Relaxed structures: Fm-3m Pt(100) on Fd-3m LaMg2(100)

9 cells of Pt(100) on 2 of LaMg2(100), with [01-1] along [001]; the film is strained by +4.9% and +4.9% in the plane and −8.6% along its normal. The learned potential PET-MAD placed the film on the substrate, for up to three pairs of terminations. DFT then relaxed up to 6 Å on each side of the interface, with the rest of the substrate held and the rest of the film rigid, and the same atoms of each slab alone.

The interface (La12Mg24Pt54), relaxed in r2SCAN+rVV10:
90
Lattice="6.1934 6.1934 0 -6.1934 6.1934 0 0 0 35.84" pbc="T T F"
Mg -4.662 6.196 6.859
Mg -1.537 6.193 6.861
Mg 1.531 6.196 6.859
Mg 4.656 6.193 6.861
La -0.009 3.093 7.903
La -0.009 9.287 7.903
Mg -3.101 4.625 8.909
Mg 3.092 4.625 8.909
Mg -3.097 7.764 8.911
Mg 3.096 7.764 8.911
La -0.006 6.197 9.879
La 6.188 6.197 9.879
Mg -1.548 3.099 11.079
Mg 1.549 3.096 11.083
Mg -1.548 9.293 11.079
Mg 1.549 9.29 11.083
La -3.097 6.193 12.143
La 3.097 6.193 12.143
Mg 0 1.548 13.238
Mg 0 4.645 13.238
Mg 0 7.742 13.238
Mg 0 10.838 13.238
La -3.047 3.102 14.223
La 3.028 3.101 14.473
Mg -4.666 6.222 15.401
Mg -1.593 6.183 15.367
Mg 1.528 6.174 15.402
Mg 4.599 6.213 15.369
La -0.187 9.296 16.349
La 0.035 3.104 17.161
Mg -3.015 4.613 17.471
Mg 3.177 7.791 17.472
Mg 2.765 4.866 18.22
Mg -3.428 7.541 18.221
La -0.073 6.799 18.616
La -0.073 11.799 18.616
Pt 1.454 9.301 18.676
Pt -1.908 3.106 19.394
Pt 0.357 1.719 19.816
Pt 0.356 4.493 19.814
Pt -3.598 5.232 19.945
Pt 2.592 7.179 19.948
Pt 2.635 3.108 20.122
Pt 4.26 5.18 20.436
Pt -1.931 7.233 20.436
Pt 2.392 9.304 21.67
Pt -1.577 4.976 21.756
Pt 0.405 7.336 21.789
Pt 4.616 7.438 21.756
Pt 0.405 11.272 21.788
Pt 2.067 5.229 21.862
Pt -4.124 7.184 21.863
Pt -1.466 9.304 21.907
Pt 0.349 3.109 22.148
Pt -3.751 5.152 23.631
Pt 4.42 5.217 23.607
Pt -1.774 7.198 23.607
Pt 2.442 7.261 23.63
Pt -1.806 3.11 23.723
Pt 2.514 3.111 23.677
Pt 0.409 9.304 23.715
Pt 0.273 0.969 23.762
Pt 0.272 5.251 23.762
Pt 0.333 3.11 25.484
Pt -1.732 5.175 25.484
Pt 2.397 5.175 25.484
Pt -3.796 7.239 25.484
Pt 0.332 7.239 25.484
Pt 4.462 7.239 25.484
Pt -1.732 9.304 25.484
Pt 2.397 9.304 25.484
Pt 0.333 11.368 25.484
Pt 0.335 1.046 27.291
Pt -1.729 3.111 27.291
Pt 2.4 3.111 27.291
Pt -3.794 5.175 27.291
Pt 0.335 5.175 27.291
Pt 4.464 5.175 27.291
Pt -1.729 7.239 27.291
Pt 2.4 7.24 27.291
Pt 0.335 9.304 27.291
Pt 0.336 3.112 29.043
Pt -1.728 5.177 29.043
Pt 2.401 5.176 29.043
Pt -3.793 7.241 29.043
Pt 0.336 7.241 29.043
Pt 4.465 7.241 29.043
Pt -1.728 9.305 29.043
Pt 2.401 9.305 29.043
Pt 0.336 11.37 29.043

The strained slab of Fm-3m Pt(100) alone (Pt54), relaxed in r2SCAN+rVV10:
54
Lattice="6.1934 6.1934 0 -6.1934 6.1934 0 0 0 22.4" pbc="T T F"
Pt 0.337 1.053 6.735
Pt -1.728 3.118 6.735
Pt 2.402 3.118 6.735
Pt -3.793 5.181 6.736
Pt 0.337 5.183 6.735
Pt 4.468 5.183 6.736
Pt -1.726 7.247 6.736
Pt 2.401 7.249 6.736
Pt 0.339 9.312 6.736
Pt 0.337 3.118 8.496
Pt -1.728 5.183 8.497
Pt 2.402 5.183 8.496
Pt -3.792 7.247 8.496
Pt 0.337 7.247 8.498
Pt 4.465 7.247 8.497
Pt -1.727 9.312 8.496
Pt 2.402 9.312 8.499
Pt 0.337 11.376 8.498
Pt 0.336 1.054 10.295
Pt -1.728 3.118 10.296
Pt 2.4 3.118 10.295
Pt -3.793 5.183 10.296
Pt 0.336 5.182 10.295
Pt 4.464 5.182 10.295
Pt -1.729 7.247 10.295
Pt 2.4 7.247 10.296
Pt 0.336 9.311 10.296
Pt 0.336 3.118 12.107
Pt -1.729 5.183 12.107
Pt 2.4 5.183 12.107
Pt -3.793 7.247 12.107
Pt 0.335 7.247 12.107
Pt 4.465 7.247 12.107
Pt -1.729 9.312 12.107
Pt 2.4 9.312 12.107
Pt 0.336 11.376 12.107
Pt 0.338 1.054 13.913
Pt -1.726 3.119 13.913
Pt 2.403 3.119 13.913
Pt -3.791 5.183 13.913
Pt 0.338 5.183 13.913
Pt 4.467 5.183 13.913
Pt -1.726 7.247 13.913
Pt 2.403 7.248 13.913
Pt 0.338 9.312 13.913
Pt 0.339 3.12 15.665
Pt -1.725 5.185 15.665
Pt 2.404 5.184 15.665
Pt -3.79 7.249 15.665
Pt 0.339 7.249 15.665
Pt 4.468 7.249 15.665
Pt -1.725 9.313 15.665
Pt 2.404 9.313 15.665
Pt 0.339 11.378 15.665
